Relaxed point defects in VAgCu2Te4 (P-42m)

Each is one defect in a periodic cell, named by the atoms that it adds and removes. Nearby atoms may have rearranged, and its site needn't be the most stable one. Unless it was free, the lattice is the bulk crystal's, which may come from another functional.

One interstitial H atom (Ag6Cu12HTe24V6, charge +1), loosely relaxed in r2SCAN+rVV10:
49
Lattice="5.8723 -5.8723 6.2512 5.8723 -5.8723 -6.2512 5.8723 11.7446 0" pbc="T T T"
Te 10.178 4.344 -4.83
Te 7.235 -4.257 -4.69
Ag 5.852 -0.036 -3.158
Ag 11.711 -0.005 -3.133
Ag 11.706 5.768 -3.107
Te 10.215 -4.358 -1.477
Te 7.386 -1.511 -1.464
Te 13.229 -1.524 -1.469
Te 4.337 1.497 -1.49
Te 10.201 1.514 -1.457
Te 16.074 1.486 -1.476
Te 7.378 4.351 -1.452
Te 10.219 7.357 -1.469
Te 1.504 -1.473 -1.38
Te 13.248 4.308 -1.442
Cu 11.736 -8.788 -0.1
Cu 8.801 -5.886 -0.035
V 11.736 -5.876 -0.038
Cu 5.885 -2.969 -0.046
Cu 11.725 -2.942 -0.012
V 5.858 -0.013 -0.019
Cu 8.797 -0.005 0.002
V 11.718 -0.005 -0.008
Cu 14.629 0 -0.013
V 17.547 -0.002 -0.001
Cu 5.844 2.924 -0.029
Cu 11.713 2.916 0.008
V 11.735 5.849 -0.002
V 5.864 5.872 -0.009
Cu 8.8 5.859 0.008
Cu 5.871 8.792 0.029
Cu 2.942 0.013 0.075
H 3.062 1.084 1.237
Te 10.217 -7.418 1.406
Te 7.396 -4.368 1.428
Te 13.238 -4.372 1.432
Te 4.373 -1.59 1.443
Te 10.21 -1.53 1.448
Te 7.357 1.507 1.429
Te 4.338 4.352 1.431
Te 13.235 1.506 1.459
Te 10.22 4.348 1.466
Te 7.387 7.371 1.467
Ag 5.895 -5.874 3.11
Ag 5.844 -0.011 3.097
Ag 11.726 -0.019 3.124
Te 7.403 -1.502 4.749
Te 10.233 1.53 4.791
Cu 8.803 0.006 6.231

One interstitial H atom (Ag6Cu12HTe24V6, charge -1), relaxed in r2SCAN+rVV10:
49
Lattice="5.8723 -5.8723 6.2512 5.8723 -5.8723 -6.2512 5.8723 11.7446 0" pbc="T T T"
Te 7.359 -4.35 -4.792
Te 10.205 4.351 -4.802
Ag 5.882 0.035 -3.113
Ag 11.689 0.003 -3.125
Ag 11.71 5.875 -3.121
Te 10.228 -4.365 -1.464
Te 7.443 -1.55 -1.481
Te 13.233 -1.508 -1.463
Te 16.083 1.518 -1.455
Te 4.278 1.584 -1.481
Te 13.245 4.359 -1.455
Te 1.502 -1.502 -1.431
Te 10.185 1.499 -1.419
Te 7.346 4.331 -1.42
Te 10.202 7.396 -1.438
H 4.826 -1.023 -1.039
V 5.754 -0.089 -0.083
Cu 11.726 -8.794 -0.002
V 5.861 -5.86 -0.002
Cu 8.802 -5.87 -0.002
V 11.729 -5.862 0.001
Cu 14.666 -5.873 -0.007
Cu 5.858 -2.915 0.01
Cu 11.725 -2.929 -0.002
Cu 2.933 0.005 0.04
Cu 8.686 0.017 0.044
V 11.727 0.007 0.005
Cu 14.661 -0.001 -0.003
V 17.594 0.006 0.002
Cu 5.85 2.835 0.034
Cu 11.733 2.933 -0.008
V 5.844 5.871 0.001
Cu 8.787 5.866 0
Cu 5.854 8.804 -0.004
Te 7.376 -4.351 1.448
Te 13.258 -4.342 1.443
Te 10.201 -1.498 1.438
Te 4.337 4.342 1.437
Te 10.216 4.356 1.442
Te 10.22 -7.375 1.468
Te 4.286 -1.573 1.544
Te 13.248 1.519 1.459
Te 7.458 1.623 1.547
Te 7.361 7.377 1.46
Ag 5.875 0.025 3.033
Ag 11.74 -0.019 3.126
Ag 11.733 5.87 3.121
Te 7.353 -1.495 4.786
Te 10.212 1.514 4.784

One interstitial H atom (Ag6Cu12HTe24V6, atomic moments summing to 0.7 μB), loosely relaxed in r2SCAN+rVV10:
49
Lattice="5.8723 -5.8723 6.2512 5.8723 -5.8723 -6.2512 5.8723 11.7446 0" pbc="T T T"
Te 7.377 -4.364 -4.803
Te 10.211 4.353 -4.8
Ag 5.858 0.01 -3.112
Ag 11.713 -0.005 -3.128
Ag 11.721 5.878 -3.126
Te 10.208 -4.364 -1.451
Te 7.433 -1.527 -1.457
Te 13.235 -1.52 -1.455
Te 16.082 1.517 -1.45
Te 4.306 1.588 -1.473
Te 7.366 10.223 -1.453
Te 10.201 1.514 -1.45
Te 7.357 4.348 -1.45
Te 13.241 4.364 -1.446
Te 10.202 7.398 -1.448
H 4.838 -0.998 -0.98
V 5.777 -0.054 -0.066
Cu 11.729 -8.809 0.005
Cu 8.79 -5.871 0.015
V 11.72 -5.873 0.005
Cu 14.661 -5.872 0.005
Cu 5.842 -2.907 0.004
Cu 11.723 -2.938 0
Cu 2.936 -0.009 -0.008
Cu 8.755 0.025 0.027
V 11.722 0.001 -0.006
Cu 14.662 -0.006 -0.003
V 17.599 0 -0.002
Cu 5.86 2.9 0.015
Cu 11.727 2.937 -0.003
V 5.844 5.87 -0.005
Cu 8.787 5.867 -0.002
V 11.724 5.884 0
Cu 5.853 8.802 -0.002
Te 10.203 -1.514 1.445
Te 13.242 1.51 1.449
Te 4.333 4.347 1.447
Te 10.208 4.353 1.447
Te 10.211 -7.392 1.465
Te 13.242 -4.356 1.455
Te 7.366 -4.345 1.453
Te 4.309 -1.533 1.531
Te 7.397 1.556 1.481
Te 7.365 7.377 1.453
Ag 5.875 0.026 3.097
Ag 11.723 -0.002 3.124
Ag 11.724 5.873 3.121
Te 7.361 -1.508 4.801
Te 10.202 1.516 4.796
